Relaxed structures: P63/mmc C(0001) on P63/mmc Ti2AlN(0001)

13 cells of C(0001) on 9 of Ti2AlN(0001), with [52-70] along [11-20]; the film is strained by +0.8% and +0.8% in the plane and +0.2% along its normal. The learned potential PET-MAD placed the film on the substrate, for up to three pairs of terminations. DFT then relaxed up to 6 Å on each side of the interface, with the rest of the substrate held and the rest of the film rigid, and the same atoms of each slab alone.

The strained slab of P63/mmc C(0001) alone (C104), relaxed in r2SCAN+rVV10:
104
Lattice="8.9254 0 0 -4.4627 7.7296 0 0 0 24" pbc="T T F"
C 7.185 0.077 6.988
C 2.037 0.276 6.992
C 0.663 0.674 6.989
C 4.438 0.87 6.994
C 3.062 1.266 6.99
C 6.841 1.464 6.995
C 5.465 1.862 6.988
C 0.32 2.058 6.993
C -1.057 2.456 6.989
C 2.725 2.653 6.991
C 1.347 3.051 6.992
C 5.127 3.249 6.993
C 3.751 3.646 6.991
C -1.395 3.842 6.991
C 6.155 4.239 6.99
C 1.009 4.439 6.99
C -0.369 4.833 6.992
C 3.41 5.032 6.992
C 2.035 5.429 6.992
C -3.113 5.625 6.991
C 4.435 6.024 6.989
C -0.711 6.221 6.991
C -2.089 6.62 6.99
C 1.696 6.815 6.992
C 0.318 7.212 6.99
C 4.1 7.412 6.993
C 7.298 0.113 10.367
C 5.923 0.512 10.368
C 0.778 0.709 10.365
C -0.599 1.103 10.362
C 3.18 1.305 10.369
C 1.805 1.7 10.369
C 5.582 1.898 10.368
C 4.206 2.296 10.367
C -0.94 2.49 10.364
C 6.609 2.89 10.365
C 1.465 3.087 10.368
C 0.087 3.484 10.37
C 3.868 3.681 10.363
C 2.492 4.079 10.364
C 6.27 4.277 10.369
C 4.894 4.673 10.366
C -0.255 4.871 10.367
C -1.63 5.269 10.367
C 2.148 5.464 10.366
C 0.773 5.862 10.365
C 4.553 6.06 10.37
C 3.175 6.455 10.368
C -1.97 6.655 10.363
C -3.345 7.052 10.367
C 0.434 7.249 10.367
C -0.943 7.648 10.364
C 7.247 0.098 13.74
C 2.097 0.296 13.74
C 0.724 0.693 13.74
C 4.5 0.891 13.74
C 3.127 1.287 13.74
C 6.903 1.486 13.74
C 5.53 1.882 13.74
C 0.381 2.08 13.74
C -0.992 2.476 13.74
C 2.784 2.675 13.74
C 1.411 3.071 13.74
C 5.187 3.269 13.74
C 3.814 3.666 13.74
C -1.335 3.864 13.74
C 6.217 4.26 13.74
C 1.068 4.458 13.74
C -0.305 4.855 13.74
C 3.471 5.053 13.74
C 2.098 5.449 13.74
C -3.052 5.648 13.74
C 4.5 6.044 13.74
C -0.649 6.242 13.74
C -2.022 6.639 13.74
C 1.754 6.837 13.74
C 0.381 7.233 13.74
C 4.157 7.431 13.74
C 7.235 0.078 17.238
C 5.862 0.474 17.239
C 0.713 0.673 17.238
C 8.265 1.069 17.239
C 3.115 1.267 17.238
C 1.742 1.663 17.239
C 5.518 1.862 17.238
C 4.145 2.258 17.239
C -1.004 2.456 17.238
C 6.549 2.853 17.239
C 1.399 3.051 17.238
C 0.026 3.447 17.239
C 3.802 3.645 17.238
C 2.429 4.042 17.239
C 6.205 4.24 17.238
C 4.832 4.636 17.239
C -0.317 4.835 17.238
C -1.69 5.231 17.239
C 2.086 5.429 17.238
C 0.713 5.825 17.239
C 4.489 6.024 17.238
C 3.116 6.42 17.239
C -2.034 6.618 17.238
C -3.407 7.015 17.239
C 0.369 7.213 17.238
C -1.004 7.609 17.239
